Relaxed structures: Fm-3m RbCl(100) on Cmcm InBr(010)

5 cells of RbCl(100) on 5 of InBr(010), with [03-1] along [201]; the film is strained by −2.0% and −2.9% in the plane and +0.6% along its normal. The learned potential PET-MAD placed the film on the substrate, for up to three pairs of terminations. DFT then relaxed up to 6 Å on each side of the interface, with the rest of the substrate held and the rest of the film rigid, and the same atoms of each slab alone.

The interface (40 Br, 30 Cl, 40 In and 30 Rb atoms), relaxed in r2SCAN+rVV10:
140
Lattice="-8.9983 4.5398 0 -4.4992 -9.0797 0 0 0 56" pbc="T T F"
In -8.997 -5.678 7.149
In -4.498 -5.678 7.149
In -8.997 -1.138 7.149
In -4.498 -1.138 7.149
In -8.997 3.402 7.149
Br -6.749 -7.938 7.737
Br -11.248 -3.398 7.737
Br -6.749 -3.398 7.737
Br -2.25 -3.398 7.737
Br -6.749 1.142 7.737
Br -8.998 -5.668 10.14
Br -4.499 -5.668 10.14
Br -8.998 -1.128 10.14
Br -4.499 -1.128 10.14
Br -8.998 3.412 10.14
In -6.748 -7.942 10.72
In -11.247 -3.402 10.72
In -6.748 -3.402 10.72
In -2.249 -3.402 10.72
In -6.748 1.138 10.72
In -6.749 -5.675 13.292
In -11.248 -1.135 13.292
In -6.749 -1.135 13.292
In -2.25 -1.135 13.292
In -6.749 3.405 13.292
Br -4.499 -7.945 13.886
Br -8.998 -3.405 13.886
Br -4.499 -3.405 13.886
Br -8.998 1.135 13.886
Br -4.499 1.135 13.886
Br -6.749 -5.675 16.277
Br -11.248 -1.135 16.277
Br -6.749 -1.135 16.277
Br -2.25 -1.135 16.277
Br -6.749 3.405 16.277
In -4.499 -7.945 16.871
In -8.998 -3.405 16.871
In -4.499 -3.405 16.871
In -8.998 1.135 16.871
In -4.499 1.135 16.871
In -8.998 -5.675 19.4
In -4.499 -5.675 19.4
In -8.998 -1.135 19.4
In -4.499 -1.135 19.4
In -8.998 3.405 19.4
Br -11.248 -3.405 19.994
Br -6.749 -3.405 19.994
Br -2.25 -3.405 19.994
Br -6.749 1.135 19.994
Br -2.25 1.135 19.994
Br -8.998 -5.675 22.385
Br -4.499 -5.675 22.385
Br -8.998 -1.135 22.385
Br -4.499 -1.135 22.385
Br -8.998 3.405 22.385
In -11.248 -3.405 22.979
In -6.749 -3.405 22.979
In -2.25 -3.405 22.979
In -6.749 1.135 22.979
In -2.25 1.135 22.979
In -11.268 -5.658 25.537
In -11.24 -1.141 25.54
In -6.707 -5.666 25.557
In -6.743 -1.169 25.553
In -2.217 -1.154 25.567
Br -4.507 -7.951 26.113
Br -8.985 -3.43 26.127
Br -4.503 -3.39 26.096
Br -8.98 1.142 26.125
Br -4.51 1.139 26.131
Br -11.234 -1.147 28.438
Br -6.765 -5.673 28.573
Br -6.73 -1.17 28.605
Br -2.245 -1.117 28.596
Br -6.775 3.392 28.589
In -4.523 1.204 29.042
In -4.566 -7.944 29.139
In -9.058 -3.47 29.118
In -4.416 -3.343 29.122
In -8.92 1.01 29.116
Rb -5.168 -5.472 32.31
Rb -11.445 -4.566 32.305
Rb -7.849 -1.818 32.324
Cl -8.311 -5.034 32.394
Rb -1.573 -2.723 32.375
Cl -4.713 -2.279 32.417
Cl -11.008 -1.373 32.376
Cl -1.111 0.438 32.438
Cl -7.391 1.343 32.38
Rb -4.249 0.872 32.612
Cl -5.152 -5.489 35.641
Cl -11.438 -4.576 35.637
Cl -7.848 -1.84 35.642
Rb -8.292 -5.017 35.671
Cl -1.556 -2.753 35.665
Rb -4.704 -2.32 35.689
Rb -10.999 -1.396 35.661
Rb -1.081 0.418 35.707
Rb -7.404 1.335 35.679
Cl -4.248 0.869 35.776
Rb -5.155 -5.491 38.978
Cl -8.304 -5.037 38.978
Rb -11.454 -4.583 38.978
Rb -1.556 -2.767 38.978
Cl -4.705 -2.313 38.978
Rb -7.854 -1.859 38.978
Cl -11.004 -1.405 38.978
Cl -1.106 0.411 38.978
Rb -4.255 0.865 38.978
Cl -7.404 1.319 38.978
Cl -5.155 -5.491 42.275
Rb -8.304 -5.037 42.275
Cl -11.454 -4.583 42.275
Cl -1.556 -2.767 42.275
Rb -4.705 -2.313 42.275
Cl -7.854 -1.859 42.275
Rb -11.004 -1.405 42.275
Rb -1.106 0.411 42.275
Cl -4.255 0.865 42.275
Rb -7.404 1.319 42.275
Rb -5.145 -5.484 45.574
Cl -8.296 -5.031 45.585
Rb -11.444 -4.576 45.574
Rb -1.545 -2.76 45.574
Cl -4.696 -2.307 45.585
Rb -7.844 -1.852 45.574
Cl -10.995 -1.399 45.585
Cl -1.097 0.417 45.585
Rb -4.245 0.871 45.574
Cl -7.396 1.325 45.585
Rb -8.301 -5.034 48.849
Rb -4.702 -2.31 48.849
Rb -11.001 -1.402 48.849
Rb -1.103 0.414 48.849
Rb -7.402 1.322 48.849
Cl -5.152 -5.487 48.851
Cl -11.451 -4.579 48.851
Cl -1.553 -2.763 48.851
Cl -7.852 -1.855 48.851
Cl -4.253 0.869 48.851

The strained slab of Fm-3m RbCl(100) alone (30 Cl and 30 Rb atoms), relaxed in r2SCAN+rVV10:
60
Lattice="-8.9983 4.5398 0 -4.4992 -9.0797 0 0 0 30.24" pbc="T T F"
Rb -5.147 -5.477 6.903
Cl -8.297 -5.024 6.898
Rb -11.453 -4.57 6.901
Rb -1.546 -2.756 6.904
Cl -4.696 -2.3 6.898
Rb -7.847 -1.847 6.903
Cl -10.996 -1.392 6.895
Cl -1.103 0.424 6.899
Rb -4.251 0.878 6.916
Cl -7.397 1.332 6.899
Cl -5.149 -5.488 10.166
Rb -8.297 -5.031 10.171
Cl -11.448 -4.579 10.164
Cl -1.552 -2.764 10.166
Rb -4.701 -2.311 10.172
Cl -7.849 -1.854 10.165
Rb -10.997 -1.4 10.169
Rb -1.098 0.412 10.17
Cl -4.25 0.869 10.172
Rb -7.399 1.321 10.171
Rb -5.155 -5.491 13.472
Cl -8.304 -5.037 13.472
Rb -11.454 -4.583 13.472
Rb -1.556 -2.767 13.472
Cl -4.705 -2.313 13.472
Rb -7.854 -1.859 13.472
Cl -11.004 -1.405 13.472
Cl -1.106 0.411 13.472
Rb -4.255 0.865 13.472
Cl -7.404 1.319 13.472
Cl -5.155 -5.491 16.77
Rb -8.304 -5.037 16.77
Cl -11.454 -4.583 16.77
Cl -1.556 -2.767 16.77
Rb -4.705 -2.313 16.77
Cl -7.854 -1.859 16.77
Rb -11.004 -1.405 16.77
Rb -1.106 0.411 16.77
Cl -4.255 0.865 16.77
Rb -7.404 1.319 16.77
Rb -5.145 -5.484 20.068
Cl -8.296 -5.031 20.079
Rb -11.444 -4.576 20.068
Rb -1.545 -2.76 20.068
Cl -4.696 -2.307 20.079
Rb -7.844 -1.852 20.068
Cl -10.995 -1.399 20.079
Cl -1.097 0.417 20.079
Rb -4.245 0.871 20.068
Cl -7.396 1.325 20.079
Cl -5.152 -5.487 23.346
Rb -8.301 -5.034 23.344
Cl -11.451 -4.579 23.346
Cl -1.553 -2.763 23.346
Rb -4.702 -2.31 23.344
Cl -7.852 -1.855 23.346
Rb -11.001 -1.402 23.344
Rb -1.103 0.414 23.344
Cl -4.253 0.869 23.346
Rb -7.402 1.322 23.344
